Relaxed surfaces of Zr5Co4Ni (C2/m)

Miller indices refer to the conventional cell with roughly a = 9.8 Å, b = 3.3 Å, c = 20.8 Å, beta = 90.1°. A slab's termination, or an adsorbate's site, needn't be the most stable one. Unless it was free, the lattice is the bulk crystal's, which may come from another functional.

A (100) slab (32 Co, 8 Ni and 40 Zr atoms), relaxed in r2SCAN:
80
Lattice="3.2416 0 0 0 20.9836 0 0 0 32.1843" pbc="T T F"
Zr 0 17.826 7.53
Zr 0 0.992 7.566
Zr 0 5.292 7.609
Zr 0 9.456 7.647
Zr 0 13.64 7.629
Ni 1.621 3.14 8.021
Co 1.621 19.91 8.022
Co 1.621 7.345 8.082
Co 1.621 11.55 8.116
Co 1.621 15.758 8.067
Co 1.621 1.053 9.629
Ni 1.621 17.848 9.604
Co 1.621 5.208 9.66
Co 1.621 9.438 9.701
Co 1.621 13.661 9.694
Zr 0 3.13 10.163
Zr 0 7.325 10.208
Zr 0 11.551 10.228
Zr 0 15.751 10.193
Zr 0 19.945 10.162
Zr 1.621 1.018 12.312
Zr 1.621 5.235 12.33
Zr 1.621 9.436 12.35
Zr 1.621 13.67 12.347
Zr 1.621 17.855 12.315
Co 0 19.923 12.834
Ni 0 3.124 12.87
Co 0 7.316 12.866
Co 0 11.553 12.885
Co 0 15.786 12.857
Co 0 1.06 14.498
Co 0 5.196 14.499
Co 0 9.432 14.497
Co 0 13.666 14.505
Ni 0 17.858 14.466
Zr 1.621 3.128 15.031
Zr 1.621 7.319 15.023
Zr 1.621 11.547 15.029
Zr 1.621 15.741 15.029
Zr 1.621 19.967 15.021
Zr 0 1.016 17.164
Zr 0 5.242 17.155
Zr 0 9.436 17.155
Zr 0 13.664 17.161
Zr 0 17.855 17.153
Ni 1.621 3.125 17.718
Co 1.621 7.317 17.679
Co 1.621 11.551 17.688
Co 1.621 15.788 17.686
Co 1.621 19.923 17.687
Co 1.621 1.06 19.35
Co 1.621 5.197 19.327
Co 1.621 9.43 19.299
Co 1.621 13.667 19.318
Ni 1.621 17.859 19.314
Zr 0 7.313 19.838
Zr 0 11.547 19.834
Zr 0 3.129 19.87
Zr 0 15.748 19.854
Zr 0 19.965 19.872
Zr 1.621 1.039 22.022
Zr 1.621 5.232 21.991
Zr 1.621 9.432 21.957
Zr 1.621 13.658 21.976
Zr 1.621 17.853 22.022
Co 0 7.321 22.49
Co 0 11.545 22.483
Co 0 15.775 22.524
Ni 0 3.135 22.58
Co 0 19.93 22.555
Co 0 5.225 24.118
Co 0 9.433 24.068
Co 0 13.638 24.103
Co 0 1.073 24.162
Ni 0 17.843 24.163
Zr 1.621 11.527 24.538
Zr 1.621 7.343 24.556
Zr 1.621 15.691 24.576
Zr 1.621 19.991 24.619
Zr 1.621 3.157 24.655
